Relaxed structures from a DFT study of SiCl3 adsorbed on Co(0001)

They can include metastable forms and reference structures, such as a clean host or a free molecule. Learned potentials proposed many of the starting structures, and made any amorphous part.

A slab (Cl3Co64Si, net moment 103.5 μB), relaxed in rev-vdW-DF2 with the first 32 atoms held:
68
Lattice="9.913 0 0 -4.9565 8.5849 0 0 0 22.5" pbc="T T F"
Co 0 1.431 6
Co 2.478 1.431 6
Co 4.957 1.431 6
Co 7.435 1.431 6
Co -1.239 3.577 6
Co 1.239 3.577 6
Co 3.717 3.577 6
Co 6.196 3.577 6
Co -2.478 5.723 6
Co 0 5.723 6
Co 2.478 5.723 6
Co 4.957 5.723 6
Co -3.717 7.87 6
Co -1.239 7.87 6
Co 1.239 7.87 6
Co 3.717 7.87 6
Co 1.239 0.715 8.001
Co 3.717 0.715 8.001
Co 6.196 0.715 8.001
Co 8.674 0.715 8.001
Co 0 2.862 8.001
Co 2.478 2.862 8.001
Co 4.957 2.862 8.001
Co 7.435 2.862 8.001
Co -1.239 5.008 8.001
Co 1.239 5.008 8.001
Co 3.717 5.008 8.001
Co 6.196 5.008 8.001
Co -2.478 7.154 8.001
Co 0 7.154 8.001
Co 2.478 7.154 8.001
Co 4.957 7.154 8.001
Co 0.007 1.425 10.019
Co 2.482 1.435 10.044
Co 4.965 1.425 10.034
Co 7.443 1.426 10.037
Co -1.233 3.573 10.019
Co 6.203 3.572 10.039
Co -2.47 5.72 10.04
Co 0.014 5.709 10.046
Co 4.963 5.718 10.033
Co -3.708 7.865 10.04
Co -1.231 7.864 10.035
Co 1.247 7.864 10.035
Co 3.723 7.865 10.039
Co 1.259 3.58 10.074
Co 3.715 3.566 10.051
Co 2.476 5.713 10.052
Co 1.228 0.701 11.965
Co 3.729 0.699 11.963
Co 6.207 0.715 11.973
Co 8.679 0.715 11.982
Co -0.023 2.842 11.966
Co 4.985 2.858 11.97
Co 7.442 2.858 11.982
Co -1.253 4.997 11.966
Co 3.741 5.015 11.966
Co 6.199 5.007 11.979
Co -2.477 7.149 11.977
Co 4.962 7.15 11.979
Co -0.003 7.163 11.964
Co 2.494 7.17 11.969
Co 2.511 2.841 12.051
Co 1.243 5.04 12.055
Si 0.552 3.17 14.03
Cl 2.556 2.442 14.516
Cl 0.924 5.261 14.531
Cl -0.557 2.52 15.661

A slab (Cl3Co64Si, net moment 103.5 μB), relaxed in rev-vdW-DF2 with the first 32 atoms held:
68
Lattice="9.913 0 0 -4.9565 8.5849 0 0 0 22.5" pbc="T T F"
Co 0 1.431 6
Co 2.478 1.431 6
Co 4.957 1.431 6
Co 7.435 1.431 6
Co -1.239 3.577 6
Co 1.239 3.577 6
Co 3.717 3.577 6
Co 6.196 3.577 6
Co -2.478 5.723 6
Co 0 5.723 6
Co 2.478 5.723 6
Co 4.957 5.723 6
Co -3.717 7.87 6
Co -1.239 7.87 6
Co 1.239 7.87 6
Co 3.717 7.87 6
Co 1.239 0.715 8.001
Co 3.717 0.715 8.001
Co 6.196 0.715 8.001
Co 8.674 0.715 8.001
Co 0 2.862 8.001
Co 2.478 2.862 8.001
Co 4.957 2.862 8.001
Co 7.435 2.862 8.001
Co -1.239 5.008 8.001
Co 1.239 5.008 8.001
Co 3.717 5.008 8.001
Co 6.196 5.008 8.001
Co -2.478 7.154 8.001
Co 0 7.154 8.001
Co 2.478 7.154 8.001
Co 4.957 7.154 8.001
Co 0.008 1.423 10.037
Co 2.488 1.44 10.042
Co 4.964 1.44 10.043
Co 7.444 1.423 10.036
Co -1.231 3.573 10.036
Co 1.257 3.571 10.048
Co 6.193 3.57 10.047
Co -2.471 5.719 10.039
Co 0.008 5.719 10.04
Co 2.488 5.717 10.035
Co 4.962 5.717 10.035
Co -3.707 7.864 10.037
Co -1.231 7.863 10.016
Co 1.245 7.863 10.036
Co 3.725 7.863 10.035
Co 3.726 3.556 10.073
Co 1.238 0.693 11.971
Co 3.723 0.679 11.962
Co 6.209 0.692 11.971
Co 8.68 0.705 11.975
Co -0.012 2.859 11.966
Co 2.449 2.868 12.048
Co 4.995 2.869 12.049
Co 7.457 2.858 11.967
Co -1.234 5.01 11.979
Co 1.237 5.024 11.969
Co 3.722 5.027 11.969
Co 6.207 5.025 11.967
Co -2.469 7.152 11.98
Co 0.002 7.151 11.98
Co 2.485 7.153 11.975
Co 4.961 7.153 11.975
Si 3.733 1.357 14.021
Cl 2.093 2.713 14.518
Cl 5.355 2.73 14.524
Cl 3.743 0.067 15.649

A slab (Cl3Co64Si, net moment 103.6 μB), relaxed in rev-vdW-DF2 with the first 32 atoms held:
68
Lattice="9.913 0 0 -4.9565 8.5849 0 0 0 22.5" pbc="T T F"
Co 0 1.431 6
Co 2.478 1.431 6
Co 4.957 1.431 6
Co 7.435 1.431 6
Co -1.239 3.577 6
Co 1.239 3.577 6
Co 3.717 3.577 6
Co 6.196 3.577 6
Co -2.478 5.723 6
Co 0 5.723 6
Co 2.478 5.723 6
Co 4.957 5.723 6
Co -3.717 7.87 6
Co -1.239 7.87 6
Co 1.239 7.87 6
Co 3.717 7.87 6
Co 1.239 0.715 8.001
Co 3.717 0.715 8.001
Co 6.196 0.715 8.001
Co 8.674 0.715 8.001
Co 0 2.862 8.001
Co 2.478 2.862 8.001
Co 4.957 2.862 8.001
Co 7.435 2.862 8.001
Co -1.239 5.008 8.001
Co 1.239 5.008 8.001
Co 3.717 5.008 8.001
Co 6.196 5.008 8.001
Co -2.478 7.154 8.001
Co 0 7.154 8.001
Co 2.478 7.154 8.001
Co 4.957 7.154 8.001
Co 2.489 1.425 10.033
Co 4.966 1.427 10.035
Co 7.444 1.427 10.039
Co 1.235 3.567 10.033
Co 3.729 3.585 10.048
Co 6.21 3.573 10.037
Co -2.474 5.716 10.04
Co -0.003 5.727 10.004
Co 2.506 5.715 10.033
Co -3.71 7.863 10.036
Co -1.23 7.868 10.045
Co 1.247 7.861 10.037
Co 3.727 7.868 10.04
Co 0.007 1.44 10.059
Co -1.218 3.568 10.057
Co 4.955 5.71 10.063
Co 2.492 2.846 11.948
Co 1.223 5.043 11.917
Co 1.253 0.69 11.972
Co 3.73 0.709 11.976
Co 6.204 0.708 11.975
Co 8.673 0.705 11.976
Co 4.978 2.845 11.968
Co 7.441 2.856 11.977
Co -1.233 5.016 11.972
Co 6.216 5.001 11.978
Co -2.472 7.147 11.98
Co 0.003 7.153 11.983
Co 2.482 7.159 11.976
Co 4.965 7.155 11.978
Co 0.017 2.85 12.072
Co 3.722 4.997 12.072
Si 1.351 4.778 14.045
Cl 0.54 2.845 14.619
Cl 3.442 4.583 14.615
Cl 0.599 6.032 15.518

A slab (Cl3Co64Si, net moment 103.6 μB), relaxed in rev-vdW-DF2 with the first 32 atoms held:
68
Lattice="9.913 0 0 -4.9565 8.5849 0 0 0 22.5" pbc="T T F"
Co 0 1.431 6
Co 2.478 1.431 6
Co 4.957 1.431 6
Co 7.435 1.431 6
Co -1.239 3.577 6
Co 1.239 3.577 6
Co 3.717 3.577 6
Co 6.196 3.577 6
Co -2.478 5.723 6
Co 0 5.723 6
Co 2.478 5.723 6
Co 4.957 5.723 6
Co -3.717 7.87 6
Co -1.239 7.87 6
Co 1.239 7.87 6
Co 3.717 7.87 6
Co 1.239 0.715 8.001
Co 3.717 0.715 8.001
Co 6.196 0.715 8.001
Co 8.674 0.715 8.001
Co 0 2.862 8.001
Co 2.478 2.862 8.001
Co 4.957 2.862 8.001
Co 7.435 2.862 8.001
Co -1.239 5.008 8.001
Co 1.239 5.008 8.001
Co 3.717 5.008 8.001
Co 6.196 5.008 8.001
Co -2.478 7.154 8.001
Co 0 7.154 8.001
Co 2.478 7.154 8.001
Co 4.957 7.154 8.001
Co 2.489 1.425 10.033
Co 4.966 1.427 10.036
Co 7.443 1.427 10.039
Co 1.235 3.568 10.033
Co 3.728 3.585 10.049
Co 6.209 3.573 10.037
Co -2.475 5.716 10.04
Co -0.004 5.727 10.004
Co 2.506 5.714 10.032
Co -3.711 7.863 10.036
Co -1.231 7.867 10.045
Co 1.246 7.861 10.037
Co 3.726 7.868 10.04
Co 0.006 1.44 10.059
Co -1.219 3.568 10.057
Co 4.954 5.71 10.062
Co 2.489 2.845 11.949
Co 1.223 5.045 11.917
Co 1.252 0.69 11.972
Co 3.728 0.709 11.976
Co 6.203 0.708 11.975
Co 8.672 0.706 11.977
Co 4.976 2.844 11.968
Co 7.44 2.856 11.977
Co -1.234 5.015 11.972
Co 6.216 5.001 11.978
Co -2.474 7.147 11.98
Co 0.002 7.153 11.983
Co 2.481 7.16 11.976
Co 4.964 7.156 11.978
Co 0.016 2.852 12.071
Co 3.721 4.998 12.073
Si 1.379 4.8 14.046
Cl 0.599 2.859 14.628
Cl 3.475 4.639 14.611
Cl 0.616 6.053 15.515
